Relaxed point defects in In2GeSe (I-42d)

Each is one defect in a periodic cell, named by the atoms that it adds and removes. Nearby atoms may have rearranged, and its site needn't be the most stable one. Unless it was free, the lattice is the bulk crystal's, which may come from another functional.

One Se vacancy (Ge12In24Se11, charge +2), relaxed in r2SCAN+rVV10:
47
Lattice="-3.0608 9.1823 6.2292 -9.1823 3.0608 -6.2292 -3.0608 -9.1823 6.2292" pbc="T T T"
Ge -9.286 -0.021 -3.197
In -7.488 1.185 -1.84
In -10.911 4.922 -1.824
In -10.677 -1.45 -1.54
Se -9.156 -3.068 0.002
Ge -6.185 0.036 0.049
Ge -12.24 6.095 0.04
Ge -6.113 6.097 -0.01
In -10.821 -4.633 1.495
In -1.423 -1.481 1.488
In -4.728 1.605 1.484
In -10.82 7.685 1.51
In -7.551 -1.545 1.589
In -11.061 1.333 1.807
In -7.319 4.799 1.846
Se -3.127 0.015 3.035
Se -9.156 -6.119 3.067
Ge -12.16 -3.062 3.053
Ge -6.122 -3.061 3.123
Se -3.055 6.094 3.107
Ge -6.138 9.155 3.111
Se -9.207 -0.044 3.187
Ge -6.111 2.981 3.178
Ge -12.244 3.144 3.165
Se -9.208 6.19 3.158
In -4.582 -7.782 4.602
In -7.633 -4.485 4.676
In -10.751 -1.689 4.739
In -4.606 -1.638 4.666
In -13.78 1.642 4.657
In -7.681 1.633 4.727
In -10.654 4.469 4.712
In -4.588 4.467 4.698
In -7.66 7.833 4.735
Se -6.093 -6.133 6.199
Ge -3.041 -3.059 6.174
Se -12.234 0.017 6.219
Se -6.125 -0.02 6.243
Se -6.129 6.132 6.216
Ge -9.145 3.083 6.263
In -4.459 -4.596 7.757
In -7.774 -1.543 7.798
In -10.542 1.528 7.774
In -4.505 1.507 7.785
In -7.755 4.627 7.799
Se -6.11 3.078 9.33
Ge -6.126 0.016 12.397

One Se vacancy (Ge12In24Se11, charge -2), relaxed in r2SCAN+rVV10:
47
Lattice="-3.0608 9.1823 6.2292 -9.1823 3.0608 -6.2292 -3.0608 -9.1823 6.2292" pbc="T T T"
Ge -9.121 -0.028 -3.207
Ge -9.271 6.114 -3.107
In -8.131 1.884 -1.637
In -10.263 4.154 -1.584
In -10.689 -1.272 -1.549
Ge -6.398 0.318 -0.134
Ge -12.011 5.8 -0.144
Ge -12.214 -6.11 0.026
Se -9.124 -2.954 0.028
Se -9.174 9.115 0.011
Ge -11.939 0.345 0.124
Ge -6.396 5.782 0.14
In -10.821 -4.471 1.529
In -1.447 -1.611 1.485
In -4.707 1.602 1.463
In -10.296 2.071 1.54
In -10.859 7.498 1.507
In -7.457 -1.347 1.609
In -8.008 4.058 1.554
Se -9.184 -6.068 3.043
Se -3.101 -0.02 2.99
Ge -12.236 2.981 3.102
Ge -6.12 3.04 3.113
Se -3.075 6.113 3.123
Ge -6.175 9.192 3.147
Ge -6.119 -2.99 3.166
Se -9.209 -0.005 3.223
Se -9.2 6.089 3.153
In -4.539 -7.786 4.645
In -7.713 -4.422 4.695
In -10.704 -1.787 4.696
In -4.512 -1.64 4.73
In -13.76 1.628 4.71
In -7.571 1.585 4.735
In -4.466 4.313 4.655
In -10.798 4.477 4.69
In -7.848 7.91 4.682
Se -6.177 6.104 6.126
Se -5.994 -6.014 6.19
Ge -9.178 3.07 6.188
Se -6.219 -0.142 6.361
In -4.274 -4.391 7.778
In -8.02 -1.721 7.847
In -10.583 1.541 7.758
In -4.433 1.494 7.789
In -7.831 4.63 7.783
Se -6.1 3.116 9.33

One Se vacancy (Ge12In24Se11, charge -1, atomic moments summing to 0.6 μB), loosely relaxed in r2SCAN+rVV10:
47
Lattice="-3.0608 9.1823 6.2292 -9.1823 3.0608 -6.2292 -3.0608 -9.1823 6.2292" pbc="T T T"
Ge -9.166 0.002 -3.214
Ge -9.226 6.098 -3.111
In -8.053 1.804 -1.598
In -10.696 -1.276 -1.547
In -10.34 4.251 -1.542
Ge -6.348 0.271 -0.098
Ge -12.079 5.853 -0.105
Se -9.114 -2.944 0.014
Se -9.17 9.108 0.009
Ge -11.979 0.296 0.129
Ge -6.36 5.799 0.14
In -1.426 -1.567 1.446
In -10.789 -4.478 1.508
In -4.686 1.602 1.462
In -10.344 2.036 1.48
In -7.973 4.089 1.519
In -10.861 7.527 1.521
In -7.468 -1.359 1.629
Se -3.081 -0.008 3.005
Se -9.188 -6.068 3.064
Ge -12.218 3.029 3.107
Ge -6.149 2.988 3.119
Se -9.196 6.094 3.13
Se -3.08 6.095 3.131
Ge -6.174 9.198 3.145
Ge -6.113 -2.997 3.166
Se -9.238 -0.01 3.204
In -4.529 -7.78 4.628
In -7.7 -4.423 4.694
In -10.693 -1.789 4.712
In -4.519 -1.64 4.727
In -13.727 1.592 4.674
In -7.617 1.56 4.742
In -4.536 4.334 4.652
In -10.762 4.501 4.698
In -7.822 7.891 4.675
Se -6.176 6.117 6.137
Se -5.994 -6.033 6.194
Ge -15.229 3.089 6.207
Ge -9.182 3.071 6.204
Se -6.219 -0.139 6.354
In -4.314 -4.438 7.789
In -10.597 1.544 7.769
In -4.47 1.492 7.786
In -7.825 4.632 7.785
In -8.007 -1.711 7.862
Se -6.089 3.123 9.329

One Se vacancy (Ge12In24Se11, charge -3, atomic moments summing to 0.5 μB), relaxed in r2SCAN+rVV10:
47
Lattice="-3.0608 9.1823 6.2292 -9.1823 3.0608 -6.2292 -3.0608 -9.1823 6.2292" pbc="T T T"
Ge -9.144 -0.022 -3.162
Se -6.17 3.08 -3.135
Ge -9.254 6.132 -3.093
In -10.743 -1.302 -1.553
In -8.256 1.85 -1.477
In -10.191 4.226 -1.478
Ge -6.405 0.312 -0.106
Ge -12.01 5.837 -0.128
Ge -12.192 -6.119 0.018
Se -9.14 -2.986 0.004
Se -9.161 9.126 0.028
Ge -12.019 0.26 0.142
Ge -6.314 5.842 0.155
In -10.207 1.932 1.401
In -8.106 4.18 1.407
In -1.434 -1.592 1.509
In -4.76 1.6 1.527
In -10.867 7.531 1.536
In -10.825 -4.486 1.553
In -7.465 -1.383 1.596
Se -3.078 0.017 3.026
Ge -12.14 2.914 3.021
Ge -6.204 3.163 3.045
Se -3.067 6.123 3.14
Ge -6.163 9.176 3.145
Ge -6.111 -3.011 3.152
Se -9.186 -0.027 3.228
Se -9.201 6.135 3.183
In -4.487 4.295 4.638
In -4.549 -7.803 4.656
In -7.717 -4.429 4.675
In -10.664 -1.783 4.708
In -4.494 -1.658 4.702
In -7.57 1.638 4.691
In -13.708 1.653 4.678
In -10.787 4.455 4.657
In -7.842 7.931 4.708
Se -6.164 6.116 6.147
Se -6.049 -6.068 6.192
Ge -9.189 3.062 6.196
Se -6.17 -0.085 6.309
In -4.353 -4.458 7.764
In -7.938 -1.661 7.81
In -4.39 1.468 7.787
In -10.591 1.555 7.797
In -7.818 4.621 7.768
Se -6.105 3.069 9.304

One Ge vacancy (Ge11In24Se12, charge -4), relaxed in r2SCAN+rVV10:
47
Lattice="-3.0608 9.1823 6.2292 -9.1823 3.0608 -6.2292 -3.0608 -9.1823 6.2292" pbc="T T T"
Ge -9.279 0.243 -3.308
Se -6.099 3.056 -3.075
In -10.704 -1.275 -1.712
In -7.644 1.353 -1.611
In -10.686 4.77 -1.63
Se -9.22 -2.989 -0.11
Ge -6.121 -0.03 -0.011
Se -9.213 3.035 0.016
Se -3.079 2.963 0.02
Ge -12.183 6.152 -0.003
In -11.048 -5.014 1.03
In -1.136 -1.046 1.12
In -7.544 -1.59 1.518
In -7.538 4.599 1.54
In -4.772 1.527 1.588
In -10.967 1.556 1.595
In -10.835 7.785 1.551
Ge -12.101 -3.291 2.908
Ge -6.121 -3.089 3.124
Se -9.212 -0.006 3.095
Ge -6.189 3.051 3.141
Se -9.206 6.146 3.112
Se -3.057 6.07 3.066
Se -3.131 0.033 3.163
Ge -12.451 2.945 3.256
In -10.783 -1.756 4.594
In -10.798 4.446 4.624
In -4.582 4.45 4.647
In -7.569 7.807 4.644
In -7.625 -4.544 4.707
In -4.62 -1.629 4.693
In -7.731 1.678 4.725
In -4.082 -8.034 5.134
In -14.123 1.834 5.139
Ge -9.175 -3.056 6.198
Ge -3.099 -3.105 6.222
Se -6.056 6.142 6.207
Se -12.112 0.011 6.268
Se -6.155 0.028 6.262
Ge -9.26 3.103 6.275
In -7.721 4.637 7.73
In -4.478 -4.708 7.809
In -4.398 1.567 7.832
In -7.838 -1.555 7.854
In -10.473 1.494 7.961
Se -6.118 3.115 9.268
Ge -8.917 0.092 9.552

One Ge vacancy (Ge11In24Se12, charge +2), relaxed in r2SCAN+rVV10:
47
Lattice="-3.0608 9.1823 6.2292 -9.1823 3.0608 -6.2292 -3.0608 -9.1823 6.2292" pbc="T T T"
Ge -9.041 -0.051 -3.179
Ge -9.383 6.125 -3.017
In -10.711 -1.249 -1.573
In -7.673 1.417 -1.533
In -10.797 4.521 -1.5
Se -9.191 -3.001 -0.04
Ge -6.116 0.013 -0.007
Ge -12.239 0.112 -0.004
Ge -6.152 6.112 0.01
Se -9.245 9.224 -0.019
Se -9.252 2.975 0.103
In -0.976 -1.653 1.163
In -7.472 4.468 1.531
In -10.718 7.529 1.539
In -7.563 -1.452 1.579
In -4.596 1.393 1.577
In -11.041 1.558 1.786
In -10.539 -4.2 1.898
Se -2.826 -0.153 2.897
Ge -6.19 9.003 3.019
Se -9.143 -6.133 3.082
Ge -6.13 -3.014 3.072
Ge -6.063 2.924 3.062
Se -9.141 5.987 3.106
Se -9.248 0.014 3.161
Se -3.051 6.113 3.163
Ge -12.547 3.048 3.391
In -4.973 -7.462 4.259
In -4.534 -1.621 4.566
In -4.575 4.37 4.596
In -7.623 -4.42 4.675
In -10.756 -1.649 4.695
In -7.611 1.629 4.682
In -10.738 4.397 4.681
In -7.718 7.704 4.693
In -14.245 1.787 5.059
Se -6.024 6.119 6.126
Se -6.092 -6.119 6.249
Se -6.064 -0.007 6.222
Ge -3.062 3.022 6.23
Ge -9.107 3.097 6.207
In -7.666 -1.587 7.724
In -10.539 1.511 7.676
In -7.744 4.721 7.714
In -4.423 -4.508 7.757
In -4.459 1.537 7.845
Se -6.13 3.179 9.351

One Ge vacancy (Ge11In24Se12, charge -2), loosely relaxed in r2SCAN+rVV10:
47
Lattice="-3.0608 9.1823 6.2292 -9.1823 3.0608 -6.2292 -3.0608 -9.1823 6.2292" pbc="T T T"
Ge -9.043 -0.035 -3.113
In -10.726 -1.322 -1.612
In -10.728 4.695 -1.607
In -7.573 1.424 -1.545
Se -3.071 2.942 -0.092
Se -9.369 -3.11 0.005
Ge -6.125 -0.056 0.024
Se -9.247 3.008 0.05
Ge -12.187 6.116 0.009
Ge -6.153 6.116 -0.038
In -11.416 -4.812 1.282
In -0.649 -1.418 1.266
In -7.662 -1.56 1.518
In -7.483 4.509 1.537
In -4.639 1.431 1.576
In -10.691 7.605 1.577
In -11.061 1.542 1.672
Se -2.862 -0.103 2.949
Se -9.266 -6.048 3.044
Ge -12.287 -3.063 3.046
Se -3.181 6.061 2.987
Ge -6.155 -3.014 3.072
Se -9.259 0.035 3.124
Ge -6.079 2.97 3.11
Se -9.117 6.027 3.173
Ge -12.54 3.006 3.34
In -7.651 -4.489 4.636
In -4.568 -1.593 4.579
In -10.796 -1.664 4.659
In -7.676 1.682 4.694
In -10.829 4.439 4.715
In -4.587 4.434 4.67
In -7.561 7.809 4.674
In -3.987 -7.832 4.884
In -14.295 1.636 4.936
Ge -3.141 -3.052 6.199
Se -6.12 0.024 6.223
Se -5.913 6.245 6.227
Se -12.169 0.087 6.311
Ge -9.186 3.125 6.252
In -4.578 -4.646 7.72
In -7.729 4.783 7.659
In -7.892 -1.483 7.779
In -4.452 1.575 7.833
In -10.466 1.597 7.967
Se -6.133 3.223 9.212
Ge -8.946 0.123 9.548

One Ge vacancy (Ge11In24Se12, charge -3, atomic moments summing to 0.6 μB), relaxed in r2SCAN+rVV10:
47
Lattice="-3.0608 9.1823 6.2292 -9.1823 3.0608 -6.2292 -3.0608 -9.1823 6.2292" pbc="T T T"
Ge -9.231 0.232 -3.296
Se -6.103 3.063 -3.091
In -10.735 -1.225 -1.716
In -7.635 1.379 -1.588
In -10.684 4.736 -1.637
Se -9.226 -2.937 -0.132
Ge -6.127 -0.034 -0.004
Se -9.238 3.021 0.038
Se -3.092 2.992 0.027
Ge -12.187 6.129 -0.012
In -10.999 -4.939 0.993
In -1.087 -1.222 1.013
In -7.572 -1.561 1.533
In -7.542 4.578 1.538
In -10.828 7.745 1.547
In -11.015 1.548 1.627
In -4.742 1.494 1.584
Ge -12.11 -3.292 2.903
Ge -6.141 -3.067 3.119
Se -9.236 0.006 3.109
Se -3.057 -0.015 3.086
Ge -6.17 3.029 3.118
Se -9.201 6.136 3.108
Se -3.035 6.085 3.111
Ge -12.474 2.991 3.287
In -10.766 -1.773 4.592
In -4.571 4.427 4.627
In -7.581 7.808 4.648
In -7.643 -4.528 4.695
In -4.618 -1.608 4.664
In -7.716 1.677 4.712
In -10.794 4.47 4.654
In -4.172 -7.977 5.152
In -14.042 1.821 5.199
Ge -9.175 -3.06 6.219
Ge -3.13 -3.083 6.223
Se -6.074 6.107 6.183
Se -12.106 -0.006 6.29
Se -6.151 0.03 6.259
Ge -9.241 3.103 6.264
In -4.483 -4.693 7.816
In -4.428 1.578 7.832
In -7.742 4.639 7.753
In -7.82 -1.557 7.864
In -10.465 1.514 7.953
Se -6.134 3.116 9.316
Ge -8.93 0.09 9.547

One Ge vacancy (Ge11In24Se12, charge +1, atomic moments summing to 0.5 μB), relaxed in r2SCAN+rVV10:
47
Lattice="-3.0608 9.1823 6.2292 -9.1823 3.0608 -6.2292 -3.0608 -9.1823 6.2292" pbc="T T T"
Ge -9.034 0.011 -3.156
Ge -9.273 6.086 -3.081
In -10.685 -1.253 -1.559
In -7.611 1.422 -1.51
In -10.782 4.627 -1.54
Se -9.329 -3.075 0.016
Se -3.072 3.037 0.014
Ge -12.237 6.121 0.021
Ge -6.141 6.089 0
Ge -6.148 -0.031 0.054
Se -9.256 3.007 0.08
In -0.749 -1.433 1.178
In -11.072 -4.786 1.529
In -7.507 4.494 1.544
In -7.643 -1.552 1.554
In -4.642 1.393 1.627
In -10.721 7.589 1.555
In -11.014 1.553 1.735
Se -2.834 -0.118 2.934
Ge -6.161 9.008 3.043
Se -9.179 -6.123 3.085
Ge -6.128 -3.018 3.072
Se -9.227 0.025 3.148
Ge -6.07 2.988 3.094
Se -9.146 6.033 3.138
Se -3.052 6.088 3.118
Ge -12.475 3.059 3.366
In -4.922 -7.491 4.313
In -7.652 -4.445 4.624
In -10.715 -1.686 4.644
In -4.538 -1.613 4.571
In -7.627 1.66 4.683
In -4.588 4.435 4.652
In -10.775 4.478 4.742
In -7.684 7.727 4.743
In -14.124 1.7 4.979
Ge -3.086 -2.981 6.227
Se -12.22 0.037 6.231
Se -6.071 0.015 6.226
Ge -9.112 3.136 6.222
Se -5.934 6.228 6.205
In -7.677 -1.592 7.708
In -7.698 4.754 7.706
In -4.432 -4.573 7.768
In -4.44 1.547 7.849
In -10.527 1.575 7.762
Se -6.117 3.177 9.36

One Ge vacancy (Ge11In24Se12, charge -1, atomic moments summing to 0.5 μB), relaxed in r2SCAN+rVV10:
47
Lattice="-3.0608 9.1823 6.2292 -9.1823 3.0608 -6.2292 -3.0608 -9.1823 6.2292" pbc="T T T"
Ge -9.261 6.093 -3.157
Ge -9.023 0.009 -3.114
In -10.728 -1.274 -1.632
In -10.752 4.643 -1.59
In -7.561 1.457 -1.539
Se -3.09 2.969 -0.07
Se -9.332 -3.051 -0.033
Ge -6.118 -0.038 0.025
Ge -12.188 6.105 0.018
Ge -6.142 6.106 -0.022
Se -9.261 3.001 0.07
In -0.716 -1.552 1.145
In -11.369 -4.639 1.164
In -7.649 -1.534 1.527
In -7.506 4.519 1.541
In -4.641 1.43 1.594
In -10.701 7.608 1.572
In -11.074 1.527 1.685
Se -2.874 -0.121 2.946
Se -9.291 -6.044 2.996
Se -3.153 6.063 3.044
Ge -6.169 -3.015 3.074
Se -9.262 0.029 3.127
Ge -6.097 2.975 3.098
Se -9.122 6.051 3.17
Ge -12.533 3.021 3.351
In -7.681 -4.496 4.613
In -10.768 -1.692 4.648
In -4.575 -1.603 4.58
In -7.663 1.659 4.688
In -10.805 4.442 4.719
In -4.588 4.399 4.665
In -7.565 7.813 4.686
In -4.09 -7.785 4.913
In -14.19 1.597 4.964
Ge -3.147 -3.051 6.202
Se -6.11 0.017 6.228
Ge -9.159 3.118 6.239
Se -5.943 6.2 6.219
Se -12.138 0.059 6.328
In -4.572 -4.634 7.731
In -7.742 4.756 7.696
In -7.852 -1.496 7.782
In -4.462 1.575 7.844
In -10.452 1.62 7.961
Se -6.131 3.213 9.261
Ge -8.943 0.103 9.542

One In vacancy (Ge12In23Se12, charge -3), loosely relaxed in r2SCAN+rVV10:
47
Lattice="-3.0608 9.1823 6.2292 -9.1823 3.0608 -6.2292 -3.0608 -9.1823 6.2292" pbc="T T T"
Ge -9.235 0.055 -3.159
Se -6.246 3.08 -3.184
In -10.607 4.814 -1.715
In -7.616 1.39 -1.609
In -10.687 -1.388 -1.55
Ge -12.166 6.111 -0.051
Se -9.271 -3.092 -0.016
Ge -6.149 -0.023 0.009
Se -9.195 3.039 0
Se -3.115 3.037 -0.011
Ge -11.897 -5.54 0.483
In -7.587 -1.621 1.479
In -1.271 -1.302 1.475
In -7.52 4.591 1.52
In -10.844 7.726 1.527
In -10.886 1.528 1.56
In -4.751 1.522 1.564
Ge -11.961 -3.596 2.648
Ge -6.176 -3.101 3.117
Se -9.207 -0.033 3.09
Se -3.129 -0.006 3.15
Ge -6.15 3.064 3.131
Se -9.192 6.146 3.105
Ge -12.291 3.017 3.185
In -10.903 -1.843 4.442
In -7.756 -4.565 4.619
In -4.624 -1.713 4.686
In -7.713 1.659 4.678
In -10.772 4.525 4.69
In -4.565 4.47 4.663
In -7.627 7.801 4.677
In -4.458 -7.896 4.854
In -13.893 1.837 4.951
Ge -9.249 -3.029 6.133
Se -12.176 0 6.227
Se -6.132 0.01 6.234
Ge -9.228 3.085 6.245
Se -6.063 6.161 6.244
Ge -3.11 -3.123 6.27
In -7.815 -1.576 7.77
In -4.398 1.538 7.794
In -7.758 4.605 7.781
In -4.392 -4.758 7.912
In -10.6 1.569 7.902
Se -6.115 3.057 9.319
Se -6.102 -3.025 9.373
Ge -9.092 0.021 9.394

One In vacancy (Ge12In23Se12, charge -2, atomic moments summing to 0.6 μB), loosely relaxed in r2SCAN+rVV10:
47
Lattice="-3.0608 9.1823 6.2292 -9.1823 3.0608 -6.2292 -3.0608 -9.1823 6.2292" pbc="T T T"
Ge -9.231 0.054 -3.168
Se -6.24 3.055 -3.187
In -10.671 4.709 -1.66
In -10.672 -1.412 -1.573
In -7.614 1.374 -1.611
Se -9.293 -3.111 -0.012
Ge -6.152 -0.033 0.007
Se -9.214 3.009 0.008
Se -3.145 3.021 -0.004
Ge -12.173 6.137 -0.046
Ge -11.9 -5.492 0.565
In -7.593 -1.637 1.457
In -1.289 -1.278 1.525
In -7.559 4.584 1.525
In -10.827 7.736 1.518
In -10.911 1.498 1.58
In -4.793 1.521 1.581
Ge -12.161 -3.568 2.662
Ge -6.185 -3.112 3.096
Se -9.204 -0.044 3.08
Ge -6.166 3.084 3.138
Se -9.183 6.172 3.099
Se -3.173 -0.024 3.161
Ge -12.264 3.074 3.168
In -10.776 -1.934 4.383
In -7.742 -4.59 4.592
In -4.558 4.487 4.645
In -4.666 -1.729 4.686
In -7.713 1.659 4.686
In -10.746 4.556 4.694
In -7.61 7.813 4.684
In -4.438 -7.862 4.875
In -13.761 1.895 4.995
Ge -9.209 -3.085 6.162
Ge -3.092 -3.115 6.227
Se -12.15 -0.041 6.185
Se -6.135 0.007 6.232
Ge -9.219 3.097 6.239
Se -6.031 6.185 6.243
In -4.458 -4.704 7.807
In -7.8 -1.571 7.784
In -4.418 1.554 7.775
In -7.74 4.622 7.766
In -10.578 1.566 7.891
Se -6.117 3.066 9.317
Se -6.055 -2.996 9.415
Ge -9.065 0.029 9.41

One interstitial Se atom (Ge12In24Se13, charge -2), loosely relaxed in r2SCAN+rVV10:
49
Lattice="-3.0608 9.1823 6.2292 -9.1823 3.0608 -6.2292 -3.0608 -9.1823 6.2292" pbc="T T T"
Ge -9.162 6.075 -3.123
Ge -9.19 -0.106 -2.943
In -7.588 1.402 -1.567
In -10.713 4.751 -1.525
In -10.584 -1.372 -1.102
Ge -6.037 0.016 -0.002
Se -9.123 3.085 0.014
Se -9.179 9.139 -0.003
Ge -12.26 12.129 0.078
Ge -12.137 0.135 0.237
Se -9.024 -3.015 0.309
In -10.82 -4.654 1.564
In -4.664 1.569 1.557
In -7.464 4.607 1.577
In -10.872 7.667 1.572
In -1.36 -1.651 1.673
In -10.716 1.691 1.717
In -7.297 -1.448 1.768
Ge -12.502 3.12 2.902
Ge -5.916 -3.272 2.993
Se -9.119 -6.125 3.124
Se -9.147 0.001 3.144
Se -3.007 -0.015 3.115
Ge -6.088 3.063 3.143
Se -9.169 6.189 3.088
In -11.269 4.862 4.334
In -4.322 -1.964 4.532
In -7.534 7.938 4.547
In -7.58 -4.428 4.635
In -4.413 -7.719 4.717
In -10.696 -1.702 4.661
In -13.744 1.669 4.694
In -7.685 1.774 4.729
In -4.563 4.47 4.695
Ge -9.754 3.201 5.543
Se -6.074 -0.414 5.765
Se -6.11 6.202 6.134
Ge -9.131 -3.058 6.225
Se -6.052 -6.086 6.257
Ge -3.084 3.035 6.278
In -8.21 4.691 7.062
Se -7.162 2.283 7.307
In -4.76 1.401 7.472
In -10.443 1.69 7.579
In -7.681 -1.461 7.678
In -4.423 -4.561 7.837
Ge -9.024 0.185 9.223
Se -6.13 -3.039 9.351
Se -5.706 3.056 9.926

One interstitial Se atom (Ge12In24Se13, charge -1, atomic moments summing to 0.6 μB), loosely relaxed in r2SCAN+rVV10:
49
Lattice="-3.0608 9.1823 6.2292 -9.1823 3.0608 -6.2292 -3.0608 -9.1823 6.2292" pbc="T T T"
Ge -9.197 6.077 -3.105
Ge -9.177 -0.066 -2.991
In -7.612 1.416 -1.554
In -10.749 4.734 -1.515
In -10.469 -1.429 -1.175
Ge -6.07 0.016 -0.007
Se -9.164 3.085 0.022
Se -9.166 9.125 -0.017
Ge -12.274 12.112 0.084
Ge -12.072 0.026 0.177
Se -9.017 -3.117 0.276
In -4.673 1.572 1.529
In -7.487 4.601 1.541
In -10.867 7.708 1.538
In -10.871 -4.672 1.589
In -1.426 -1.639 1.666
In -7.378 -1.444 1.724
In -10.817 1.688 1.686
Ge -5.982 -3.216 2.996
Ge -12.457 3.176 3.034
Se -9.12 6.25 3.046
Se -9.137 -6.13 3.119
Se -9.179 0.001 3.122
Se -3.048 -0.012 3.117
Ge -6.064 3.097 3.105
In -10.998 4.846 4.372
In -4.322 -1.979 4.547
In -7.584 -4.457 4.629
In -10.681 -1.726 4.649
In -7.522 7.982 4.567
In -4.414 -7.739 4.725
In -7.451 1.555 4.657
In -13.746 1.654 4.726
In -4.569 4.496 4.699
Ge -9.623 2.932 5.51
Se -5.934 -0.37 5.95
Se -6.15 6.201 6.12
Se -6.053 -6.104 6.24
Ge -9.113 -3.067 6.219
Ge -3.095 3.064 6.285
In -8.312 4.775 7.033
Se -7.266 2.38 7.231
In -10.508 1.642 7.636
In -7.688 -1.472 7.695
In -4.748 1.652 7.743
In -4.43 -4.571 7.819
Ge -9.016 0.185 9.231
Se -6.107 -3.03 9.345
Se -5.883 3.199 9.857

One interstitial Ge atom (Ge13In24Se12, charge +4), relaxed in r2SCAN+rVV10:
49
Lattice="-3.0608 9.1823 6.2292 -9.1823 3.0608 -6.2292 -3.0608 -9.1823 6.2292" pbc="T T T"
Ge -9.268 0.199 -3.103
Ge -9.281 6.195 -3.1
In -10.673 -1.513 -1.511
In -10.732 4.752 -1.521
In -7.679 1.491 -1.38
Ge -12.124 0.144 -0.108
Se -9.13 -3.085 -0.004
Ge -6.1 0.043 0.043
Se -9.175 3.192 0.049
Ge -6.165 6.133 0.022
Se -9.2 9.171 0.13
In -10.765 1.589 1.55
In -4.739 1.688 1.512
Ge -10.798 10.696 1.534
In -10.859 -4.425 1.581
In -7.501 -1.499 1.576
In -1.713 -1.468 1.57
In -10.936 7.489 1.62
In -7.577 4.705 1.659
Se -9.189 -6.158 3.066
Ge -6.129 -3.072 3.081
Se -9.157 0.036 3.074
Se -3.152 0.146 3.106
Ge -12.199 3.102 3.081
Ge -6.143 3.135 3.113
Ge -6.005 8.981 3.147
Se -9.237 6.174 3.222
In -10.603 -1.692 4.541
In -13.771 1.626 4.524
In -4.558 -7.72 4.565
In -4.574 -1.647 4.568
In -7.599 1.636 4.645
In -4.591 4.525 4.621
In -7.605 -4.396 4.72
In -10.68 4.405 4.717
In -7.668 7.802 4.74
Se -6.046 -6.121 6.159
Se -6.088 -0.04 6.173
Ge -9.116 3.015 6.207
Ge -3.172 3.049 6.201
Se -6.172 6.095 6.224
Ge -3.085 9.088 6.269
In -4.35 -4.547 7.621
In -7.641 -1.593 7.718
In -10.354 1.463 7.842
In -4.514 1.467 7.756
In -7.807 4.582 7.776
Se -6.047 -3.117 9.253
Se -6.079 3.084 9.307

One interstitial Ge atom (Ge13In24Se12, charge -2), relaxed in r2SCAN+rVV10:
49
Lattice="-3.0608 9.1823 6.2292 -9.1823 3.0608 -6.2292 -3.0608 -9.1823 6.2292" pbc="T T T"
Ge -9.305 -0.006 -3.145
In -7.277 0.864 -1.875
In -10.601 4.521 -1.636
In -10.771 -1.4 -1.516
Se -7.295 2.723 -0.156
Ge -12.139 5.992 -0.124
Se -9.264 9.166 -0.055
Se -9.218 -3.077 -0.022
Ge -5.867 -0.246 0.049
Ge -0.152 0.036 0.013
Se -3.179 3.073 -0.019
Ge -6.198 6.249 0.113
Ge -9.496 3.458 0.437
In -10.896 -4.586 1.507
In -7.494 -1.617 1.544
In -10.831 1.541 1.548
In -5.065 1.739 1.517
In -11.023 7.66 1.47
In -1.51 -1.391 1.694
In -7.882 5.024 1.755
Se -9.177 -6.239 2.83
Ge -12.263 -3.055 3.095
Se -9.145 0.013 3.068
Se -3.256 0.077 3.109
Ge -12.318 2.993 3.142
Ge -6.248 3.411 3.106
Se -3.076 6.132 3.114
Ge -6.307 -3.192 3.238
Se -9.392 6.479 3.412
In -4.683 -7.739 4.635
In -4.633 -1.729 4.623
In -10.69 -1.633 4.623
In -7.574 1.735 4.58
In -10.741 4.444 4.627
In -13.888 1.703 4.725
In -4.535 4.395 4.739
In -7.993 -4.583 4.753
In -7.311 7.655 4.807
Ge -9.151 3.047 6.148
Se -6.066 0.052 6.157
Ge -3.118 -3.053 6.264
Se -5.99 5.969 6.41
In -10.561 1.467 7.618
In -7.677 -1.448 7.73
In -4.52 -4.623 7.757
In -4.406 1.551 7.78
In -7.899 4.57 7.84
Ge -9.182 -0.01 9.273
Se -6.148 3.055 9.333

One interstitial Ge atom (Ge13In24Se12, charge +1, atomic moments summing to 0.6 μB), loosely relaxed in r2SCAN+rVV10:
49
Lattice="-3.0608 9.1823 6.2292 -9.1823 3.0608 -6.2292 -3.0608 -9.1823 6.2292" pbc="T T T"
Ge -9.262 -0.096 -3.141
Se -6.146 3.06 -3.081
Ge -9.21 6.189 -3.061
In -10.793 4.745 -1.594
In -10.736 -1.552 -1.457
In -7.763 1.433 -1.546
Ge -12.205 0.008 -0.009
Ge -6.184 0.022 -0.047
Se -3.024 3.036 0.02
Se -9.25 3.119 -0.025
Ge -12.105 -6.143 0.1
Se -9.127 -3.101 0.054
In -4.754 1.566 1.487
In -7.508 4.607 1.522
In -10.728 7.728 1.465
In -10.83 -4.528 1.649
In -7.429 -1.579 1.56
In -1.414 -1.412 1.593
In -10.769 1.477 1.563
Se -9.205 6.125 3.031
Ge -6.026 -3.15 3.065
Se -9.114 -0.048 3.101
Se -3.132 0.024 3.101
Ge -12.137 3.008 3.128
Ge -6.171 3.027 3.075
In -4.656 4.575 4.491
In -7.79 7.948 4.462
In -7.588 -4.49 4.653
In -10.653 -1.657 4.696
In -4.58 -1.71 4.652
In -7.659 1.642 4.685
In -13.708 1.665 4.693
In -10.663 4.489 4.66
In -4.638 -8.002 4.847
Se -6.064 6.449 5.957
Ge -9.114 -3.079 6.206
Se -6.088 -0.02 6.188
Se -12.108 0.075 6.238
Ge -9.085 3.163 6.214
Ge -3.161 3.162 6.23
Ge -4.777 4.625 7.7
In -4.445 -4.565 7.777
In -7.774 -1.496 7.751
In -4.444 1.406 7.831
In -10.51 1.704 7.795
In -7.552 4.58 7.768
Se -6.082 -2.989 9.314
Ge -9.166 0.07 9.266
Se -6.114 2.762 9.58
